Relaxed crystal structures

RbMn4AsSe3 (I4mm), relaxed in r2SCAN+rVV10:
{"group": "I4mm", "cell": {"a": 4.197, "c": 24.268}, "sites": [["Rb", "2a", 0, 0, 0], ["Mn", "4b", 0, 0.5, 0.8641], ["Mn", "4b", 0, 0.5, 0.1572], ["As", "2a", 0, 0, 0.423], ["Se", "2a", 0, 0, 0.8052], ["Se", "2a", 0, 0, 0.5966], ["Se", "2a", 0, 0, 0.213]]}

NaMn4AsSe3 (P1), relaxed in r2SCAN+rVV10:
{"group": "P1", "cell": {"a": 5.801, "b": 5.841, "c": 6.841, "alpha": 77.81, "beta": 77.68, "gamma": 90.46}, "sites": [["Na", "1a", 0.398, 0.898, 0.406], ["Mn", "1a", 0.2516, 0.2498, -0.0332], ["Mn", "1a", 0.7645, 0.2504, -0.0342], ["Mn", "1a", 0.2495, 0.7544, -0.0254], ["Mn", "1a", 0.7648, 0.758, -0.0357], ["As", "1a", 0.947, 0.9479, 0.1958], ["Se", "1a", 0.4546, 0.4469, 0.1877], ["Se", "1a", 0.5618, 0.058, 0.7441], ["Se", "1a", 0.0679, 0.5608, 0.7404]]}

RbMn4AsSe3 (Amm2), relaxed in r2SCAN:
{"group": "Amm2", "cell": {"a": 5.902, "b": 5.887, "c": 14.839}, "sites": [["Rb", "2a", 0, 0, 0.748], ["Mn", "8f", 0.246, 0.2445, 0.002], ["As", "2a", 0, 0, 0.0996], ["Se", "2b", 0.5, 0, 0.5964], ["Se", "2b", 0.5, 0, 0.9023], ["Se", "2a", 0, 0, 0.4034]]}

RbMn4AsSe3 (Cmcm), relaxed in r2SCAN+rVV10:
{"group": "Cmcm", "cell": {"a": 5.844, "b": 14.441, "c": 11.68}, "sites": [["Rb", "4a", 0, 0, 0], ["Mn", "16h", 0.2448, 0.245, 0.3718], ["As", "4c", 0, 0.1429, 0.25], ["Se", "4c", 0, 0.8475, 0.25], ["Se", "8f", 0, 0.6502, 0.503]]}

RbMn4AsSe3 (Cm), relaxed in r2SCAN+rVV10:
{"group": "Im", "cell": {"a": 10.519, "b": 4.202, "c": 10.282, "beta": 90.44}, "sites": [["Rb", "2a", 0, 0, 0], ["Mn", "2a", 0.2059, 0, 0.3469], ["Mn", "2a", 0.6395, 0, 0.1953], ["Mn", "2a", 0.804, 0, 0.6579], ["Mn", "2a", 0.3519, 0, 0.8114], ["As", "2a", 0.4081, 0, 0.2272], ["Se", "2a", 0.7616, 0, 0.4119], ["Se", "2a", 0.5876, 0, 0.7783], ["Se", "2a", 0.237, 0, 0.5936]]}
